Relaxed point defects in SnMg25Se27 (Imm2)

Each is one defect in a periodic cell, named by the atoms that it adds and removes. Nearby atoms may have rearranged, and its site needn't be the most stable one. Unless it was free, the lattice is the bulk crystal's, which may come from another functional.

One interstitial Ag atom (AgMg25Se27Sn, net moment 0.7 μB), relaxed in r2SCAN+rVV10 with the lattice free:
54
Lattice="0 0 -11.62 -5.8132 -8.2195 -5.81 -5.8132 8.2195 5.81" pbc="T T T"
Mg -3.889 -5.487 -15.472
Se -5.839 -5.446 -13.582
Mg -5.839 -2.777 -13.567
Mg -3.926 -5.523 -11.649
Se -7.785 -2.769 -11.632
Se -3.894 -2.769 -11.632
Sn -0.026 -0.02 -11.582
Se -5.839 -5.5 -9.684
Mg -5.839 -2.759 -9.709
Mg -1.976 -2.773 -9.662
Se -9.598 -0.02 -9.731
Se -5.839 -0.02 -9.67
Se -2.081 -0.02 -9.731
Mg -1.976 2.732 -9.662
Mg -3.877 -5.477 -7.777
Se -7.766 -2.757 -7.752
Se -3.913 -2.757 -7.752
Se -7.766 2.716 -7.752
Se -3.913 2.716 -7.752
Mg -7.775 -0.02 -7.707
Mg -3.904 -0.02 -7.707
Ag -0.026 -0.02 -7.747
Se -5.839 -5.448 -5.825
Mg -5.839 -2.712 -5.81
Mg -1.94 -2.737 -5.839
Se -9.646 -0.02 -5.756
Se -5.839 -0.02 -5.825
Se -2.033 -0.02 -5.756
Mg -5.839 2.671 -5.81
Mg -1.94 2.696 -5.839
Se -5.839 5.407 -5.825
Mg -0.026 -0.02 -3.958
Se -7.778 -2.762 -3.892
Se -3.901 -2.762 -3.892
Mg -7.748 -0.02 -3.911
Mg -3.931 -0.02 -3.911
Se -7.778 2.721 -3.892
Se -3.901 2.721 -3.892
Mg -3.889 5.446 -3.852
Mg -1.989 -2.783 -1.967
Se -9.703 -0.02 -1.974
Se -5.839 -0.02 -1.959
Se -1.976 -0.02 -1.974
Mg -1.989 2.742 -1.967
Se -5.839 5.405 -1.962
Mg -5.839 2.736 -1.947
Mg -7.735 -0.02 -0.018
Mg -3.944 -0.02 -0.018
Se -7.785 2.728 -0.012
Se -3.894 2.728 -0.012
Mg -3.926 5.483 -0.029
Mg -5.839 2.718 1.911
Se -5.839 5.459 1.936
Mg -3.877 5.436 3.843
